Relaxed structures from a DFT study of Ru(PF3)2 adsorbed on Ru/Si-terminated CsCl-type RuSi(110)

They can include metastable forms and reference structures, such as a clean host or a free molecule. Learned potentials proposed many of the starting structures, and made any amorphous part.

A slab (F6P2Ru33Si32), relaxed in rev-vdW-DF2 with the first 32 atoms held:
73
Lattice="10.1525 0 0 -3.3842 9.5719 0 0 0 25" pbc="T T F"
Ru 0.846 1.196 6
Si 3.384 1.196 6
Ru 5.922 1.196 6
Si 8.46 1.196 6
Si 0 3.59 6
Ru 2.538 3.59 6
Si 5.076 3.59 6
Ru 7.614 3.59 6
Ru -0.846 5.982 6
Si 1.692 5.982 6
Ru 4.23 5.982 6
Si 6.768 5.982 6
Si -1.692 8.375 6
Ru 0.846 8.375 6
Si 3.384 8.375 6
Ru 5.922 8.375 6
Si 0 0 8.072
Ru 2.538 0 8.072
Si 5.076 0 8.072
Ru 7.614 0 8.072
Ru -0.846 2.393 8.072
Si 1.692 2.393 8.072
Ru 4.23 2.393 8.072
Si 6.768 2.393 8.072
Si -1.692 4.786 8.072
Ru 0.846 4.786 8.072
Si 3.384 4.786 8.072
Ru 5.922 4.786 8.072
Ru -2.538 7.179 8.072
Si 0 7.179 8.072
Ru 2.538 7.179 8.072
Si 5.076 7.179 8.072
Ru 0.833 1.205 10.07
Ru 5.919 1.19 10.101
Ru 2.538 3.59 10.084
Ru 7.615 3.59 10.082
Ru -0.842 5.989 10.101
Ru 4.243 5.974 10.07
Ru 0.846 8.376 10.129
Ru 5.922 8.376 10.085
Si 3.374 1.193 10.205
Si 8.457 1.2 10.172
Si -0.005 3.59 10.172
Si 5.081 3.589 10.171
Si 1.701 5.986 10.205
Si 6.771 5.979 10.172
Si -1.692 8.386 10.208
Si 3.384 8.364 10.208
Ru 7.651 0.02 12.126
Ru 4.238 2.435 12.125
Ru 9.291 2.402 12.122
Ru 0.837 4.743 12.125
Ru 5.936 4.776 12.122
Ru 7.577 7.158 12.126
Si 0.018 0.014 12.229
Ru 2.472 0.051 12.154
Si 1.686 2.375 12.232
Si 3.39 4.804 12.231
Ru 2.603 7.127 12.153
Si 5.056 7.164 12.231
Si 5.182 0.16 12.302
Si 6.785 2.417 12.295
Si 8.442 4.761 12.295
Si -0.109 7.017 12.308
Ru 0.845 8.374 13.918
P 2.3 7.46 15.335
F 3.819 7.921 15.34
F -2.14 8.753 15.325
P -0.634 9.258 15.328
F 2.46 1.247 15.377
F 2.544 5.892 15.384
F 2.061 7.645 16.888
F -0.397 9.083 16.883

A slab (F6P2Ru33Si32), relaxed in rev-vdW-DF2 with the first 32 atoms held:
73
Lattice="10.1525 0 0 -3.3842 9.5719 0 0 0 25" pbc="T T F"
Ru 0.846 1.196 6
Si 3.384 1.196 6
Ru 5.922 1.196 6
Si 8.46 1.196 6
Si 0 3.59 6
Ru 2.538 3.59 6
Si 5.076 3.59 6
Ru 7.614 3.59 6
Ru -0.846 5.982 6
Si 1.692 5.982 6
Ru 4.23 5.982 6
Si 6.768 5.982 6
Si -1.692 8.375 6
Ru 0.846 8.375 6
Si 3.384 8.375 6
Ru 5.922 8.375 6
Si 0 0 8.072
Ru 2.538 0 8.072
Si 5.076 0 8.072
Ru 7.614 0 8.072
Ru -0.846 2.393 8.072
Si 1.692 2.393 8.072
Ru 4.23 2.393 8.072
Si 6.768 2.393 8.072
Si -1.692 4.786 8.072
Ru 0.846 4.786 8.072
Si 3.384 4.786 8.072
Ru 5.922 4.786 8.072
Ru -2.538 7.179 8.072
Si 0 7.179 8.072
Ru 2.538 7.179 8.072
Si 5.076 7.179 8.072
Ru 0.814 1.22 10.112
Ru 5.924 1.212 10.092
Ru 2.536 3.586 10.087
Ru -0.861 5.975 10.09
Ru 4.222 5.986 10.065
Ru 0.851 8.374 10.072
Ru 5.928 8.377 10.085
Si 3.395 1.188 10.171
Si 8.456 1.185 10.204
Ru 7.674 3.547 10.192
Si 0.007 3.602 10.203
Si 5.068 3.599 10.193
Si 1.689 5.991 10.164
Si 6.765 5.996 10.184
Si -1.68 8.371 10.172
Si 3.378 8.375 10.164
Ru 4.203 2.38 12.12
Ru 0.853 4.825 12.113
Ru 5.886 4.832 12.107
Ru -2.526 7.211 12.12
Ru 2.542 7.181 12.108
Ru 4.21 9.543 12.115
Ru -0.815 9.551 12.107
Si 1.752 2.401 12.208
Si 3.4 4.8 12.232
Si 5.077 7.162 12.242
Si 6.769 9.518 12.225
Si 6.671 2.281 12.278
Si -1.66 4.884 12.309
Si 0.029 7.208 12.3
Si 1.672 9.535 12.312
Ru -0.664 2.283 12.383
Ru 7.547 3.549 13.966
P -0.366 2.269 14.564
F 0.611 1.183 15.185
P 6.036 4.53 15.237
F 0.276 3.512 15.309
F 4.503 4.128 15.281
F 5.847 6.099 15.34
F 8.602 1.979 15.633
F 6.333 4.285 16.779

A slab (F6P2Ru33Si32), relaxed in rev-vdW-DF2 with the first 32 atoms held:
73
Lattice="10.1525 0 0 -3.3842 9.5719 0 0 0 25" pbc="T T F"
Ru 0.846 1.196 6
Si 3.384 1.196 6
Ru 5.922 1.196 6
Si 8.46 1.196 6
Si 0 3.59 6
Ru 2.538 3.59 6
Si 5.076 3.59 6
Ru 7.614 3.59 6
Ru -0.846 5.982 6
Si 1.692 5.982 6
Ru 4.23 5.982 6
Si 6.768 5.982 6
Si -1.692 8.375 6
Ru 0.846 8.375 6
Si 3.384 8.375 6
Ru 5.922 8.375 6
Si 0 0 8.072
Ru 2.538 0 8.072
Si 5.076 0 8.072
Ru 7.614 0 8.072
Ru -0.846 2.393 8.072
Si 1.692 2.393 8.072
Ru 4.23 2.393 8.072
Si 6.768 2.393 8.072
Si -1.692 4.786 8.072
Ru 0.846 4.786 8.072
Si 3.384 4.786 8.072
Ru 5.922 4.786 8.072
Ru -2.538 7.179 8.072
Si 0 7.179 8.072
Ru 2.538 7.179 8.072
Si 5.076 7.179 8.072
Ru 0.845 1.196 10.085
Ru 5.921 1.195 10.083
Ru 2.55 3.58 10.069
Ru 7.617 3.593 10.1
Ru -0.846 5.978 10.13
Ru 4.229 5.982 10.085
Ru 0.84 8.368 10.1
Ru 5.91 8.384 10.07
Si 3.389 1.196 10.171
Si 8.456 1.198 10.172
Si 0.011 3.594 10.208
Si 5.078 3.585 10.171
Si 1.69 5.971 10.208
Si 6.768 5.994 10.205
Si -1.702 8.371 10.206
Si 3.381 8.379 10.171
Ru 2.548 0.043 12.124
Ru 7.6 0.011 12.121
Ru 4.242 2.386 12.122
Ru 9.299 2.354 12.128
Ru 5.886 4.765 12.124
Ru 2.574 7.201 12.128
Si 1.693 2.407 12.229
Ru 0.916 4.736 12.155
Si 3.372 4.782 12.226
Si 5.094 7.191 12.232
Ru 7.547 7.227 12.151
Si 6.763 9.553 12.23
Si 5.094 0.028 12.297
Si 6.749 2.368 12.297
Si 8.345 4.629 12.298
Si 0.115 7.347 12.311
Ru -0.836 5.976 13.911
F 1.761 4.164 15.204
P -2.224 6.973 15.327
F 6.383 6.613 15.375
F -2.364 8.553 15.38
P 0.475 5.062 15.456
F -0.224 4.088 16.486
F 1.148 6.052 16.488
F -1.956 6.772 16.878

A slab (F6P2Ru33Si32), relaxed in rev-vdW-DF2 with the first 32 atoms held:
73
Lattice="10.1525 0 0 -3.3842 9.5719 0 0 0 25" pbc="T T F"
Ru 0.846 1.196 6
Si 3.384 1.196 6
Ru 5.922 1.196 6
Si 8.46 1.196 6
Si 0 3.59 6
Ru 2.538 3.59 6
Si 5.076 3.59 6
Ru 7.614 3.59 6
Ru -0.846 5.982 6
Si 1.692 5.982 6
Ru 4.23 5.982 6
Si 6.768 5.982 6
Si -1.692 8.375 6
Ru 0.846 8.375 6
Si 3.384 8.375 6
Ru 5.922 8.375 6
Si 0 0 8.072
Ru 2.538 0 8.072
Si 5.076 0 8.072
Ru 7.614 0 8.072
Ru -0.846 2.393 8.072
Si 1.692 2.393 8.072
Ru 4.23 2.393 8.072
Si 6.768 2.393 8.072
Si -1.692 4.786 8.072
Ru 0.846 4.786 8.072
Si 3.384 4.786 8.072
Ru 5.922 4.786 8.072
Ru -2.538 7.179 8.072
Si 0 7.179 8.072
Ru 2.538 7.179 8.072
Si 5.076 7.179 8.072
Ru 0.846 1.197 10.084
Ru 5.922 1.197 10.082
Ru 2.551 3.581 10.07
Ru 7.619 3.596 10.101
Ru -0.846 5.983 10.13
Ru 4.231 5.983 10.084
Ru 0.842 8.369 10.101
Ru 5.91 8.385 10.069
Si 3.388 1.196 10.172
Si 8.456 1.197 10.171
Si 0.01 3.594 10.207
Si 5.079 3.586 10.172
Si 1.692 5.971 10.207
Si 6.769 5.994 10.207
Si -1.702 8.372 10.207
Si 3.382 8.379 10.172
Ru 2.546 0.042 12.126
Ru 7.6 0.01 12.122
Ru 4.244 2.382 12.122
Ru 9.298 2.35 12.125
Ru 5.885 4.763 12.125
Ru 2.575 7.201 12.126
Si 1.698 2.413 12.231
Ru 0.915 4.737 12.154
Si 3.367 4.773 12.231
Si 5.093 7.192 12.231
Ru 7.545 7.228 12.154
Si 6.762 9.552 12.23
Si 5.094 0.025 12.295
Si 6.75 2.367 12.295
Si 8.348 4.625 12.307
Si 0.111 7.337 12.303
Ru -0.848 5.981 13.915
P 0.548 4.976 15.33
P -2.27 6.949 15.329
F -2.481 8.523 15.349
F 0.676 3.394 15.364
F 2.098 5.325 15.35
F 6.355 6.519 15.365
F 0.314 5.162 16.883
F -2.012 6.796 16.883

A slab (F6P2Ru33Si32), relaxed in rev-vdW-DF2 with the first 32 atoms held:
73
Lattice="10.1525 0 0 -3.3842 9.5719 0 0 0 25" pbc="T T F"
Ru 0.846 1.196 6
Si 3.384 1.196 6
Ru 5.922 1.196 6
Si 8.46 1.196 6
Si 0 3.59 6
Ru 2.538 3.59 6
Si 5.076 3.59 6
Ru 7.614 3.59 6
Ru -0.846 5.982 6
Si 1.692 5.982 6
Ru 4.23 5.982 6
Si 6.768 5.982 6
Si -1.692 8.375 6
Ru 0.846 8.375 6
Si 3.384 8.375 6
Ru 5.922 8.375 6
Si 0 0 8.072
Ru 2.538 0 8.072
Si 5.076 0 8.072
Ru 7.614 0 8.072
Ru -0.846 2.393 8.072
Si 1.692 2.393 8.072
Ru 4.23 2.393 8.072
Si 6.768 2.393 8.072
Si -1.692 4.786 8.072
Ru 0.846 4.786 8.072
Si 3.384 4.786 8.072
Ru 5.922 4.786 8.072
Ru -2.538 7.179 8.072
Si 0 7.179 8.072
Ru 2.538 7.179 8.072
Si 5.076 7.179 8.072
Ru 0.851 1.194 10.072
Ru 5.928 1.197 10.085
Ru 2.541 3.606 10.091
Ru 7.582 3.613 10.112
Ru -0.848 5.979 10.086
Ru 0.838 8.379 10.065
Ru 5.907 8.367 10.09
Si 3.378 1.196 10.163
Si 8.473 1.192 10.171
Si 0.01 3.58 10.171
Si 5.072 3.578 10.204
Ru 4.29 5.939 10.193
Si 1.683 5.992 10.192
Si 6.776 5.994 10.203
Si -1.695 8.384 10.164
Si 3.38 8.388 10.184
Ru 2.542 0.002 12.108
Ru 7.626 0.031 12.12
Ru -0.815 2.372 12.106
Ru 4.209 2.363 12.115
Ru 0.819 4.771 12.119
Ru -2.529 7.217 12.113
Ru 2.501 7.225 12.107
Si 6.769 2.338 12.223
Si -1.633 4.795 12.208
Si 0.017 7.192 12.232
Si 1.693 9.554 12.242
Si 0.029 0.029 12.302
Si 1.672 2.355 12.314
Si 3.286 4.671 12.279
Si 5.112 7.28 12.306
Ru 6.104 4.674 12.386
Ru 4.163 5.947 13.96
P 6.399 4.642 14.567
F 7.354 3.537 15.188
P 2.65 6.919 15.237
F 7.055 5.872 15.32
F 1.122 6.5 15.286
F 2.442 8.487 15.338
F 5.204 4.369 15.628
F 2.956 6.682 16.779
